Relaxed structures: In0.875Ga0.125As/In0.8125Al0.1875As0.375P0.625 on InAs(001)

Each layer is strained to the substrate's lattice, and an alloy is one quasirandom cell.

Bulk In0.8125Al0.1875As0.375P0.625, strained in its (001) plane (3 Al, 6 As, 13 In and 10 P atoms), relaxed in r2SCAN+rVV10:
32
Lattice="8.6069 0 0 0 8.6069 0 0 0 11.2698" pbc="T T T"
In 4.392 4.342 0.641
In 4.392 8.574 0.637
In 8.524 0.008 0.689
In 8.527 4.294 0.698
As 2.169 0.008 2.051
As 2.162 4.296 2.082
P 6.452 4.395 2.212
P 6.441 8.517 2.186
In 6.428 2.137 3.537
In 2.129 6.472 3.543
Al 6.466 6.472 3.481
In 2.179 2.134 3.598
As 4.412 6.454 4.865
P 4.328 2.152 4.99
As 8.488 6.561 4.951
As 8.58 2.051 5.074
In 4.341 0.005 6.378
In 4.343 4.297 6.381
In 8.566 4.343 6.419
Al 8.566 8.572 6.429
P 2.06 -0.001 7.663
P 2.163 4.297 7.747
P 6.544 8.511 7.772
P 6.441 4.396 7.859
In 2.134 2.13 9.15
In 6.47 2.132 9.128
In 2.186 6.472 9.102
Al 6.426 6.47 9.084
P 4.426 6.47 10.419
As 8.495 6.452 10.449
P 4.328 2.144 10.535
P 8.581 2.153 10.566

A superlattice of the two layers (4 Al, 35 As, 3 Ga, 41 In and 13 P atoms), relaxed in r2SCAN:
96
Lattice="8.6069 0 0 0 8.6069 0 0 0 34.8372" pbc="T T T"
In 4.329 0.026 0.738
Ga 4.333 4.274 0.745
In 8.586 4.318 0.764
In 8.584 8.588 0.752
As 2.258 4.302 2.143
As 2.157 0.001 2.223
As 6.354 4.288 2.189
As 6.453 0.011 2.268
In 2.17 2.17 3.728
In 6.441 2.17 3.748
In 2.18 6.435 3.697
In 6.428 6.433 3.714
As 8.601 2.157 5.248
As 0.003 6.443 5.189
As 4.301 6.454 5.238
As 4.311 2.148 5.277
In 8.585 4.326 6.741
In 4.324 4.321 6.759
In 4.322 8.584 6.765
In 8.583 8.577 6.75
As 2.147 4.303 8.212
As 2.156 8.603 8.24
As 6.458 4.399 8.303
As 6.444 8.499 8.331
In 2.171 2.166 9.724
In 6.439 2.161 9.728
In 2.165 6.437 9.726
Ga 6.436 6.43 9.735
As 8.509 6.454 11.106
As 0.004 2.144 11.191
As 4.393 6.359 11.183
As 4.302 2.244 11.267
Ga 4.318 4.319 12.632
In 8.596 4.321 12.643
In 4.316 8.584 12.649
In 8.593 8.582 12.658
As 2.256 4.318 14.045
As 6.351 4.305 14.049
As 2.156 8.597 14.153
As 6.45 8.604 14.161
In 2.183 2.184 15.631
In 6.426 2.185 15.603
In 2.175 6.426 15.633
In 6.433 6.422 15.609
As 8.582 2.181 17.103
As 8.595 6.426 17.102
As 4.331 2.173 17.175
As 4.317 6.438 17.151
In 4.372 8.593 18.639
In 8.54 8.604 18.591
In 4.37 4.322 18.703
In 8.542 4.307 18.654
As 2.143 0.026 20.029
As 2.133 4.281 20.101
P 6.467 8.514 20.123
P 6.478 4.4 20.189
Al 6.477 6.481 21.44
In 6.448 2.131 21.499
In 2.119 6.483 21.515
In 2.159 2.126 21.601
As 4.416 6.458 22.817
P 4.338 2.153 22.944
As 8.485 6.568 22.922
As 8.569 2.051 23.064
In 4.346 0.007 24.329
In 4.349 4.3 24.339
In 8.565 4.352 24.382
Al 8.564 8.571 24.396
P 2.059 0.002 25.608
P 2.163 4.3 25.705
P 6.546 8.513 25.723
P 6.444 4.4 25.823
In 2.177 6.482 27.048
Al 6.429 6.481 27.03
In 2.126 2.125 27.099
In 6.477 2.127 27.081
P 4.425 6.49 28.337
As 8.491 6.472 28.407
P 4.326 2.132 28.461
P 8.58 2.137 28.532
In 4.393 4.35 29.784
In 4.39 8.573 29.847
In 8.521 4.301 29.898
In 8.519 0.005 29.959
As 2.186 4.315 31.22
As 2.194 8.606 31.297
P 6.42 4.4 31.368
P 6.405 8.516 31.439
In 6.379 2.183 32.737
Al 6.42 6.43 32.683
In 2.243 2.188 32.754
In 2.183 6.431 32.754
As 0.002 2.157 34.126
As 8.488 6.447 34.057
As 4.419 6.351 34.175
P 4.316 2.261 34.26
